Relaxed point defects in Ba2Zn2P3 (C2/m)

Each is one defect in a periodic cell, named by the atoms that it adds and removes. Nearby atoms may have rearranged, and its site needn't be the most stable one. Unless it was free, the lattice is the bulk crystal's, which may come from another functional.

One interstitial B atom (BBa20P30Zn20), relaxed in r2SCAN+rVV10 with the lattice free:
71
Lattice="-7.1702 0.0007 9.6706 -8.3043 -10.6296 -0.0719 -0.0004 -21.2588 -0.002" pbc="T T T"
P -1.996 -21.248 0.41
P -1.995 -4.264 0.411
P -1.98 -17.048 0.518
P -1.988 -12.756 0.505
P -1.98 -8.464 0.519
Zn -7.888 -27.661 1.291
Zn -7.871 -23.385 1.289
Zn -7.888 -19.11 1.292
Zn -7.865 -14.908 1.316
Zn -7.865 -10.605 1.318
Ba -5.032 -25.62 1.448
Ba -5.033 -21.152 1.448
Zn -1.701 -2.127 1.499
Ba -4.973 -17.017 1.609
Ba -4.957 -12.756 1.608
Ba -4.973 -8.495 1.61
Zn -1.846 -19.176 1.72
Zn -1.846 -6.335 1.722
Zn -1.863 -14.887 1.761
Zn -1.864 -10.624 1.763
P -7.923 -25.521 2.598
P -7.923 -21.25 2.598
P -7.929 -17 2.627
P -7.926 -12.756 2.608
P -7.93 -8.513 2.628
P -3.695 -2.129 3.11
P -3.79 -19.196 3.727
P -3.789 -14.892 3.727
P -3.788 -10.619 3.727
P -3.79 -6.316 3.728
Ba -9.704 -27.659 4.277
Ba -9.69 -23.385 4.286
Ba -9.704 -19.112 4.278
Ba -9.628 -14.891 4.303
Ba -9.631 -10.624 4.304
B -11.869 -12.759 4.765
Ba -5.798 -21.251 5.294
Ba -5.723 -17.027 5.319
Ba -5.736 -12.755 5.313
Ba -5.723 -8.484 5.32
Ba -5.797 -4.259 5.296
P -11.639 -29.824 5.869
P -11.638 -25.522 5.868
P -11.638 -21.248 5.868
P -11.638 -16.944 5.87
P -11.73 -12.75 6.491
P -7.503 -23.385 6.989
P -7.499 -19.141 6.969
P -7.506 -14.891 6.999
P -7.506 -10.619 7
P -7.498 -6.369 6.97
Zn -13.569 -25.516 7.842
Zn -13.569 -21.254 7.842
Zn -13.582 -29.805 7.873
Zn -13.581 -16.965 7.874
Ba -10.473 -23.385 7.988
Ba -10.456 -19.124 7.987
Ba -10.456 -6.386 7.988
Ba -10.396 -14.989 8.149
Zn -13.727 -12.755 8.097
Ba -10.395 -10.519 8.151
Zn -7.564 -21.234 8.28
Zn -7.541 -17.034 8.305
Zn -7.562 -12.755 8.308
Zn -7.541 -8.477 8.306
Zn -7.564 -4.277 8.281
P -13.449 -27.677 9.078
P -13.442 -23.385 9.094
P -13.448 -19.093 9.079
P -13.433 -14.893 9.186
P -13.434 -10.617 9.187
